Relaxed crystal structures

SiNCl (Pca21), relaxed in rev-vdW-DF2:
{"group": "Pca2_1", "cell": {"a": 5.491, "b": 7.898, "c": 4.883}, "sites": [["Si", "4a", 0.0952, 0.0853, 0], ["N", "4a", 0.1264, 0.0405, 0.3458], ["Cl", "4a", 0.006, 0.3336, 0.9366]]}

PNCl2 (Pna21), relaxed in rev-vdW-DF2:
{"group": "Pna2_1", "cell": {"a": 6.445, "b": 11.453, "c": 4.876}, "sites": [["P", "4a", 0.117, 0.0144, 0], ["N", "4a", 0.0836, 0.0096, 0.6778], ["Cl", "4a", 0.244, 0.1722, 0.0882], ["Cl", "4a", 0.3508, 0.9029, 0.0918]]}

Zn2NCl (Pna21), relaxed in rev-vdW-DF2:
{"group": "Pna2_1", "cell": {"a": 6.134, "b": 7.433, "c": 5.988}, "sites": [["Zn", "4a", 0.0153, 0.024, 0.315], ["Zn", "4a", 0.3934, 0.1653, 1.0098], ["N", "4a", 0.0837, 0.1287, 0.0412], ["Cl", "4a", 0.0868, 0.6164, 0.0508]]}

MoNCl3 (P42nm), relaxed in rev-vdW-DF2:
{"group": "P4_2nm", "cell": {"a": 10.591, "c": 4.068}, "sites": [["Mo", "4c", 0.1282, 0.1282, 0], ["N", "4c", 0.12, 0.12, 0.41], ["Cl", "4c", 0.3946, 0.3946, 0.4083], ["Cl", "8d", 0.3385, 0.1038, 0.9189]]}

ReNCl2 (Imm2), relaxed in rev-vdW-DF2:
{"group": "Imm2", "cell": {"a": 3.657, "b": 10.843, "c": 3.914}, "sites": [["Re", "2a", 0, 0, 0], ["N", "2a", 0, 0, 0.4348], ["Cl", "4d", 0.5, 0.1431, 0.9236]]}

WNCl3 (P42nm), relaxed in rev-vdW-DF2:
{"group": "P4_2nm", "cell": {"a": 10.672, "c": 3.966}, "sites": [["W", "4c", 0.127, 0.127, 0], ["N", "4c", 0.1179, 0.1179, 0.434], ["Cl", "4c", 0.3945, 0.3945, 0.4225], ["Cl", "8d", 0.3367, 0.1055, 0.9315]]}

PNCl2 (P41), relaxed in rev-vdW-DF2:
{"group": "P4_1", "cell": {"a": 6.192, "c": 9.037}, "sites": [["P", "4a", 0.2086, 0.0253, 0], ["N", "4a", 0.0259, 0.1559, 0.0824], ["Cl", "4a", 0.2926, 0.7532, 0.1147], ["Cl", "4a", 0.4884, 0.1929, -0.0015]]}

PNCl2 (Ama2), relaxed in rev-vdW-DF2:
{"group": "Ama2", "cell": {"a": 10.098, "b": 6.319, "c": 11.152}, "sites": [["P", "4a", 0, 0, 0], ["P", "4b", 0.25, 0.2108, 0.9559], ["N", "8c", 0.1169, 0.0919, 0.9212], ["Cl", "8c", 0.927, 0.2216, 0.1149], ["Cl", "4b", 0.25, 0.3047, 0.1314], ["Cl", "4b", 0.25, 0.4894, 0.8682]]}

PNCl2 (Pna21), relaxed in rev-vdW-DF2:
{"group": "Pna2_1", "cell": {"a": 9.898, "b": 6.403, "c": 11.016}, "sites": [["P", "4a", 0.015, 0.2333, 0], ["P", "4a", 0.2302, 0.5372, 0.4555], ["N", "4a", 0.1179, 0.708, 0.4274], ["N", "4a", 0.1188, 0.1, 0.922], ["Cl", "4a", 0.0398, 0.9244, 0.6525], ["Cl", "4a", 0.1097, 0.4915, 0.0674], ["Cl", "4a", 0.188, 0.2781, 0.3597], ["Cl", "4a", 0.2176, 0.4319, 0.6308]]}

GeNCl (P3m1), relaxed in rev-vdW-DF2:
{"group": "P3m1", "cell": {"a": 3.152, "c": 5.77}, "sites": [["Ge", "1a", 0, 0, 0], ["N", "1b", "1/3", "2/3", 0.903], ["Cl", "1a", 0, 0, 0.3729]]}

OsNCl3 (P42nm), relaxed in rev-vdW-DF2:
{"group": "P4_2nm", "cell": {"a": 10.548, "c": 3.889}, "sites": [["Os", "4c", 0.1196, 0.1196, 0], ["N", "4c", 0.1148, 0.1148, 0.4305], ["Cl", "4c", 0.3929, 0.3929, 0.4125], ["Cl", "8d", 0.3338, 0.1169, 0.8954]]}
